Relaxed structures from a DFT study of S on Si's site at the stacking fault on (001) in TiSi2 (Fddd)

They can include metastable forms and reference structures, such as a clean host or a free molecule. Learned potentials proposed many of the starting structures, and made any amorphous part.

A guest at one site (SSi71Ti36), relaxed in r2SCAN:
108
Lattice="7.1151 4.1322 0 -7.1573 4.1322 0 -1.1788 -2.0661 25.6527" pbc="T T T"
Si 1.163 0.673 1.022
Ti -1.195 2.066 1.024
Ti 3.562 2.066 1.024
Si -3.557 3.456 1.022
Si 1.201 3.456 1.021
Si 5.958 3.456 1.021
Si -1.237 4.805 1.021
Si 3.52 4.806 1.022
Ti 1.162 6.198 1.023
Si 0.021 1.389 3.154
Si -2.412 2.739 3.155
Si 2.344 2.738 3.154
Ti -4.776 4.129 3.151
Ti -0.018 4.128 3.15
Ti 4.739 4.129 3.15
Si -2.378 5.521 3.153
Si 2.379 5.522 3.154
Si -0.055 6.871 3.153
Ti 0.011 -0.002 5.285
Si -2.353 1.386 5.282
Si 2.407 1.386 5.283
Si -4.79 2.737 5.283
Si -0.026 2.737 5.28
Si 4.724 2.739 5.279
Ti -2.39 4.131 5.284
Ti 2.368 4.131 5.283
Si 0.007 5.518 5.279
Si -1.223 0.67 7.415
Ti -3.572 2.062 7.403
Ti 1.188 2.057 7.405
Si -1.162 3.444 7.409
Si -5.914 3.454 7.423
Si 3.6 3.456 7.413
Si -3.621 4.801 7.418
Si 1.138 4.805 7.412
Ti -1.212 6.195 7.392
Si 1.219 3.441 9.547
Si 5.981 3.436 9.546
Si -1.221 4.804 9.515
Si 1.174 0.678 9.577
Ti -1.181 2.062 9.567
Ti 3.57 2.066 9.562
Si -3.548 3.438 9.568
Si 3.52 4.816 9.556
Ti 1.175 6.19 9.572
Si -2.311 5.466 11.609
Si 0.031 1.327 11.714
Si -2.386 2.794 11.686
Si 2.346 2.852 11.694
Ti -0.009 4.134 11.673
Ti 4.749 4.106 11.684
Si 2.393 5.458 11.72
Si -0.052 6.932 11.703
Ti -4.741 4.145 11.761
Si -1.099 3.326 13.848
Si -1.223 0.735 13.858
Ti 1.231 2.031 13.893
Ti -3.585 2.164 13.888
Si -6.049 3.319 13.88
Si 3.564 3.519 13.861
S -3.636 4.882 13.874
Si 1.131 4.866 13.858
Ti -1.292 6.163 13.873
Ti -2.447 4.139 15.929
Ti -0.019 0.007 16.008
Si -2.371 1.377 16
Si -4.868 2.723 16.034
Si -0.068 2.753 16.015
Si 4.685 2.783 16.024
Ti 2.333 4.121 16.005
Si -0.016 5.512 15.999
Si 2.341 1.434 16.116
Si -2.446 2.751 18.136
Si -2.375 5.522 18.138
Ti -2.385 0.006 18.166
Si -4.727 1.392 18.157
Si 0.018 1.391 18.153
Si -7.203 2.736 18.153
Si 2.322 2.772 18.188
Ti -4.787 4.129 18.17
Ti -0.028 4.141 18.164
Si -1.165 -0.672 20.284
Si -3.602 0.677 20.291
Si 1.154 0.68 20.288
Ti -5.967 2.065 20.284
Ti -1.212 2.069 20.277
Ti 3.553 2.064 20.287
Si -3.565 3.46 20.286
Si 1.179 3.463 20.294
Si -1.251 4.811 20.283
Si -1.221 0.677 22.412
Ti -3.58 2.069 22.417
Ti 1.178 2.068 22.416
Si -5.942 3.459 22.413
Si -1.184 3.458 22.412
Si 3.572 3.457 22.415
Si -3.622 4.807 22.416
Si 1.137 4.811 22.418
Ti -1.222 6.2 22.415
Ti -0.004 -0.001 24.542
Si -2.361 1.392 24.545
Si 2.396 1.391 24.546
Si -4.798 2.741 24.547
Si -0.042 2.741 24.545
Si 4.717 2.741 24.546
Ti -2.403 4.131 24.543
Ti 2.355 4.131 24.544
Si -0.006 5.523 24.546

A guest at one site (SSi71Ti36), relaxed in r2SCAN:
108
Lattice="7.1151 4.1322 0 -7.1573 4.1322 0 -1.1788 -2.0661 25.6527" pbc="T T T"
Si 1.158 0.678 1.022
Ti -1.201 2.071 1.024
Ti 3.557 2.07 1.026
Si -3.563 3.46 1.022
Si 1.195 3.459 1.023
Si 5.953 3.46 1.023
Si -1.242 4.81 1.022
Si 3.515 4.81 1.022
Ti 1.156 6.203 1.025
Si 0.014 1.39 3.155
Si -2.42 2.739 3.155
Si 2.337 2.739 3.155
Ti -4.784 4.13 3.151
Ti -0.026 4.129 3.152
Ti 4.731 4.129 3.151
Si -2.386 5.522 3.155
Si 2.371 5.522 3.155
Si -0.063 6.871 3.155
Ti 0.001 -0.002 5.285
Si -2.361 1.385 5.281
Si 2.398 1.385 5.283
Si -4.798 2.738 5.282
Si -0.039 2.738 5.282
Si 4.718 2.738 5.282
Ti -2.398 4.13 5.286
Ti 2.358 4.13 5.285
Si -0.002 5.517 5.283
Si -1.232 0.668 7.417
Ti -3.581 2.056 7.401
Ti 1.177 2.057 7.403
Si -1.169 3.446 7.416
Si -5.925 3.45 7.417
Si 3.59 3.451 7.417
Si -3.632 4.798 7.418
Si 1.125 4.798 7.419
Ti -1.223 6.19 7.402
Si -1.236 4.805 9.549
Si 1.153 0.68 9.558
Ti -1.187 2.057 9.573
Ti 3.561 2.06 9.565
Si -3.546 3.43 9.554
Si 1.218 3.432 9.559
Si 5.971 3.438 9.55
Si 3.513 4.812 9.558
Ti 1.164 6.189 9.567
Si 0.036 1.32 11.724
Si -2.407 2.782 11.701
Si 2.34 2.793 11.719
Ti -4.776 4.114 11.679
Ti -0.011 4.125 11.687
Ti 4.744 4.122 11.686
Si 2.379 5.445 11.705
Si -2.355 5.478 11.673
Si -0.056 6.93 11.701
Si -5.944 3.334 13.838
Si 3.6 3.394 13.847
Si -3.541 4.849 13.752
Si -1.206 0.72 13.866
Ti -3.568 2.063 13.875
Si -1.187 3.384 13.854
Si 1.153 4.854 13.869
Ti -1.221 6.181 13.878
Ti 1.206 2.037 13.96
Ti 0.079 0.047 15.996
Si -2.35 1.374 16.01
S 2.435 1.374 16.003
Si -4.826 2.632 15.993
Si -0.156 2.807 16.022
Si 4.804 2.813 16.009
Ti 2.355 4.059 16.012
Ti -2.462 4.162 15.992
Si 0.009 5.506 16.009
Si -7.201 2.756 18.136
Si -2.441 2.753 18.143
Ti -4.782 4.17 18.094
Ti -2.396 0.002 18.166
Si -4.724 1.397 18.153
Si 0.009 1.418 18.17
Ti -0.018 4.15 18.177
Si -2.325 5.556 18.163
Si 2.295 2.815 18.251
Si -1.16 -0.661 20.287
Si -3.601 0.688 20.289
Si 1.156 0.679 20.276
Ti -5.97 2.077 20.277
Ti -1.213 2.077 20.285
Ti 3.555 2.072 20.29
Si -3.573 3.479 20.267
Si 1.162 3.478 20.327
Si -1.253 4.811 20.296
Si -1.226 0.682 22.413
Ti -3.583 2.081 22.41
Ti 1.175 2.071 22.422
Si -5.944 3.467 22.411
Si -1.185 3.465 22.421
Si 3.567 3.466 22.417
Si -3.625 4.815 22.415
Si 1.135 4.827 22.422
Ti -1.225 6.208 22.417
Ti -0.008 0.004 24.542
Si -2.367 1.398 24.545
Si 2.392 1.397 24.55
Si -4.803 2.745 24.546
Si -0.046 2.746 24.548
Si 4.711 2.746 24.547
Ti -2.409 4.136 24.545
Ti 2.35 4.136 24.544
Si -0.013 5.531 24.55

A guest at one site (SSi71Ti36), relaxed in r2SCAN:
108
Lattice="7.1151 4.1322 0 -7.1573 4.1322 0 -1.1788 -2.0661 25.6527" pbc="T T T"
Si 1.159 0.682 1.025
Ti -1.199 2.075 1.025
Ti 3.559 2.076 1.024
Si -3.559 3.464 1.021
Si 1.197 3.465 1.025
Si 5.955 3.466 1.022
Si -1.239 4.82 1.026
Si 3.517 4.817 1.02
Ti 1.159 6.208 1.026
Si 0.016 1.394 3.155
Si -2.418 2.744 3.154
Si 2.341 2.743 3.156
Ti -4.781 4.133 3.151
Ti -0.024 4.134 3.151
Ti 4.734 4.134 3.15
Si -2.385 5.526 3.155
Si 2.373 5.526 3.155
Si -0.06 6.876 3.156
Ti 0.005 0.001 5.284
Si -2.356 1.388 5.282
Si 2.401 1.388 5.281
Si -4.794 2.742 5.282
Si -0.036 2.742 5.282
Si 4.721 2.742 5.281
Ti -2.395 4.133 5.284
Ti 2.363 4.134 5.285
Si 0.001 5.52 5.282
Si -1.228 0.668 7.418
Ti -3.578 2.059 7.4
Ti 1.18 2.059 7.4
Si -5.923 3.453 7.418
Si -1.166 3.452 7.418
Si 3.591 3.452 7.417
Si -3.629 4.799 7.417
Si 1.129 4.8 7.417
Ti -1.22 6.192 7.4
Si 1.158 0.683 9.557
Ti -1.189 2.059 9.568
Ti 3.567 2.058 9.565
Si -3.544 3.432 9.555
Si 1.215 3.431 9.553
Si 5.972 3.431 9.556
Si -1.241 4.817 9.553
Si 3.521 4.812 9.554
Ti 1.167 6.192 9.566
Si 0.024 1.318 11.713
Si -2.41 2.792 11.703
Si 2.347 2.785 11.701
Ti -4.773 4.119 11.685
Ti -0.015 4.117 11.676
Ti 4.747 4.12 11.687
Si -2.378 5.45 11.704
Si 2.388 5.461 11.698
Si -0.051 6.924 11.707
Si -1.179 3.382 13.849
Si 3.571 3.385 13.849
Si 1.169 4.853 13.813
Si -1.197 0.719 13.877
Ti -3.568 2.054 13.882
Ti 1.189 2.057 13.889
Si -5.943 3.39 13.87
Si -3.61 4.859 13.857
Ti -1.218 6.19 13.879
Si 0.044 5.435 15.909
Si -2.345 1.363 16.016
Si 2.415 1.358 16.02
Si -4.794 2.731 15.988
Si 4.659 2.728 15.994
Si -0.055 2.751 16.007
Ti -2.384 4.129 15.998
Ti 2.353 4.117 15.99
Ti 0.001 -0.045 16.079
Si -4.622 1.347 18.137
Si -2.436 2.744 18.147
Si -2.455 5.477 18.149
Ti -2.319 -0.028 18.176
Si 0.04 1.514 18.161
S -7.228 2.726 18.162
Si 2.325 2.739 18.151
Ti -4.863 4.087 18.168
Ti -0.02 4.203 18.16
Ti -5.988 2.09 20.212
Si -3.611 0.68 20.289
Si 1.149 0.716 20.308
Ti -1.216 2.073 20.294
Ti 3.562 2.083 20.286
Si -3.568 3.478 20.273
Si 1.191 3.475 20.277
Si -1.292 4.786 20.302
Si -1.216 -0.601 20.39
Ti -3.581 2.087 22.412
Ti 1.178 2.088 22.421
Si -5.936 3.469 22.406
Si -1.174 3.472 22.425
Si 3.572 3.468 22.417
Si -3.628 4.817 22.416
Si 1.129 4.833 22.398
Ti -1.224 6.208 22.422
Si -1.216 0.722 22.459
Ti -0.001 0.007 24.55
Si 2.396 1.403 24.546
Si -4.803 2.751 24.544
Si 4.716 2.753 24.549
Ti -2.405 4.141 24.544
Ti 2.349 4.144 24.537
Si -0.005 5.536 24.549
Si -2.376 1.407 24.556
Si -0.041 2.75 24.555

A guest at one site (SSi71Ti36), relaxed in r2SCAN:
108
Lattice="7.1151 4.1322 0 -7.1573 4.1322 0 -1.1788 -2.0661 25.6527" pbc="T T T"
Si 1.149 0.682 1.023
Ti -1.202 2.085 1.028
Ti 3.554 2.073 1.03
Si -3.555 3.468 1.033
Si 1.193 3.464 1.025
Si 5.957 3.463 1.014
Si -1.252 4.83 1.004
Ti 1.154 6.216 1.019
Si 3.518 4.851 1.065
Ti -0.031 4.142 3.144
Si 0.015 1.401 3.155
Si -2.42 2.747 3.163
Si 2.338 2.75 3.158
Ti -4.785 4.139 3.151
Ti 4.734 4.137 3.155
Si -2.387 5.533 3.157
Si 2.359 5.537 3.164
Si -0.066 6.881 3.153
Ti 0.001 0.007 5.284
Si -2.361 1.393 5.285
Si 2.397 1.394 5.283
Si -0.042 2.749 5.28
Si 4.715 2.747 5.286
Si -4.799 2.752 5.286
Ti -2.399 4.14 5.286
Ti 2.358 4.139 5.285
Si -0.002 5.525 5.281
Si -1.232 0.674 7.419
Ti -3.582 2.066 7.401
Ti 1.175 2.066 7.4
Si -5.929 3.46 7.419
Si -1.17 3.46 7.418
Si 3.587 3.46 7.419
Si -3.633 4.806 7.419
Si 1.125 4.807 7.418
Ti -1.224 6.198 7.401
Si 1.156 0.69 9.556
Ti -1.193 2.066 9.568
Ti 3.564 2.066 9.568
Si -3.546 3.438 9.556
Si 1.211 3.438 9.556
Si 5.968 3.438 9.556
Si -1.243 4.822 9.557
Si 3.514 4.823 9.557
Ti 1.164 6.198 9.568
Si 0.022 1.328 11.708
Si -2.411 2.798 11.706
Si 2.346 2.799 11.707
Ti -4.774 4.127 11.682
Ti -0.016 4.127 11.683
Ti 4.741 4.127 11.683
Si -2.378 5.461 11.709
Si 2.379 5.46 11.71
Si -0.053 6.931 11.708
Si -1.208 0.73 13.854
Ti -3.574 2.064 13.884
Ti 1.185 2.063 13.883
Si -5.937 3.391 13.859
Si -1.181 3.391 13.858
Si 3.577 3.392 13.861
Si -3.613 4.865 13.855
Si 1.147 4.862 13.86
Ti -1.216 6.197 13.886
Ti 0.003 -0.007 16
Si -2.348 1.356 16.002
Si 2.414 1.369 16.009
Si -4.8 2.755 16.008
Si -0.045 2.757 16.003
Si 4.71 2.752 16.013
Ti -2.397 4.13 15.994
Ti 2.361 4.121 16.006
Si 0.013 5.503 16.011
Si -4.72 1.387 18.146
Si 0.044 1.395 18.137
Si -7.187 2.728 18.148
Si -2.393 2.721 18.103
Ti -2.364 -0.009 18.173
Si 2.343 2.721 18.166
Ti -4.774 4.129 18.163
Ti -0.004 4.124 18.165
Si -2.361 5.527 18.156
Si -3.523 3.376 20.183
Si -1.149 -0.692 20.297
Si 1.111 0.646 20.268
Si -3.604 0.67 20.281
Ti -5.942 2.063 20.282
Ti -1.204 2.051 20.273
Si 1.21 3.445 20.293
Si -1.218 4.786 20.263
Ti 3.562 2.027 20.36
Si -1.221 0.671 22.415
Ti 1.236 2.038 22.425
Ti -3.577 2.132 22.41
Si -6.022 3.412 22.413
Si -1.076 3.412 22.402
Si 3.588 3.575 22.425
S -3.658 4.786 22.414
Si 1.134 4.809 22.411
Ti -1.302 6.153 22.417
Ti 0.002 0.015 24.545
Si -2.367 1.407 24.539
Si -0.051 2.741 24.55
Ti -2.433 4.155 24.468
Si -0.013 5.542 24.535
Si 2.342 1.463 24.649
Si -4.848 2.717 24.562
Si 4.705 2.775 24.568
Ti 2.341 4.137 24.553

A guest at one site (SSi71Ti36), relaxed in r2SCAN:
108
Lattice="7.1151 4.1322 0 -7.1573 4.1322 0 -1.1788 -2.0661 25.6527" pbc="T T T"
Si 1.149 0.693 1.01
Ti -1.215 2.071 1.026
Ti 3.555 2.106 0.95
Si -3.555 3.466 1.026
Si 1.175 3.483 1.043
Si 6.004 3.49 1.038
Si -1.251 4.818 1.014
Ti 1.161 6.215 1.035
Si 3.483 4.889 1.123
Si 2.333 2.741 3.147
Ti -4.793 4.142 3.145
Si -2.398 5.543 3.138
Si 0.015 1.403 3.157
Si -2.421 2.747 3.158
Ti -0.037 4.142 3.153
Ti 4.731 4.137 3.155
Si 2.336 5.543 3.198
Si -0.072 6.872 3.166
Ti -0.005 0.007 5.285
Si -2.368 1.394 5.285
Si 2.393 1.395 5.28
Si -0.049 2.747 5.282
Si 4.709 2.748 5.283
Si -4.803 2.76 5.291
Ti -2.405 4.144 5.278
Ti 2.353 4.135 5.29
Si -0.007 5.525 5.29
Si -1.238 0.676 7.42
Ti -3.587 2.067 7.401
Ti 1.17 2.067 7.4
Si -5.937 3.463 7.423
Si -1.176 3.462 7.417
Si 3.584 3.462 7.423
Si -3.637 4.806 7.418
Si 1.12 4.808 7.422
Ti -1.23 6.199 7.402
Si 1.151 0.692 9.557
Ti -1.199 2.068 9.568
Ti 3.559 2.067 9.568
Si -3.552 3.439 9.556
Si 1.205 3.438 9.557
Si 5.963 3.44 9.557
Si -1.249 4.824 9.557
Si 3.509 4.825 9.558
Ti 1.158 6.2 9.569
Si 0.016 1.329 11.709
Si -2.416 2.8 11.708
Si 2.342 2.8 11.707
Ti -4.78 4.128 11.683
Ti -0.022 4.128 11.684
Ti 4.736 4.129 11.684
Si -2.384 5.462 11.709
Si 2.373 5.461 11.709
Si -0.059 6.933 11.708
Si -1.215 0.732 13.858
Ti -3.58 2.065 13.884
Ti 1.178 2.066 13.884
Si -5.943 3.393 13.859
Si -1.185 3.393 13.861
Si 3.572 3.393 13.859
Si -3.618 4.864 13.858
Si 1.141 4.865 13.859
Ti -1.221 6.197 13.886
Ti -0.003 -0.007 16.001
Si -2.353 1.365 16.006
Si 2.406 1.369 16.007
Si -4.808 2.755 16.009
Si -0.05 2.756 16.012
Si 4.708 2.754 16.011
Ti -2.403 4.127 15.999
Ti 2.355 4.126 15.998
Si 0.006 5.501 16.012
Si -4.724 1.389 18.141
Si -7.186 2.731 18.15
Si -2.417 2.727 18.139
Si 2.329 2.731 18.147
Si -2.367 5.517 18.146
Ti -2.373 -0.005 18.167
Si 0.037 1.387 18.151
Ti -4.777 4.129 18.161
Ti -0.012 4.124 18.174
Si -3.561 3.414 20.242
Si -1.148 -0.681 20.283
Si -3.605 0.668 20.275
Si 1.158 0.673 20.293
Ti -5.955 2.048 20.28
Ti -1.197 2.05 20.288
Ti 3.561 2.061 20.277
Si 1.21 3.435 20.302
Si -1.235 4.804 20.283
Si -3.561 4.737 22.309
Si -1.208 0.657 22.424
Ti -3.562 2.063 22.407
Si -5.928 3.426 22.391
Si -1.171 3.459 22.41
Si 3.628 3.484 22.397
Si 1.147 4.793 22.421
Ti -1.222 6.186 22.415
Ti 1.213 2.045 22.492
Ti 0.081 0.047 24.543
Si -2.354 1.391 24.548
S 2.436 1.414 24.548
Si -4.809 2.626 24.534
Si 4.801 2.789 24.546
Ti -2.457 4.162 24.536
Si 0 5.529 24.545
Si -0.146 2.788 24.558
Ti 2.356 4.068 24.551
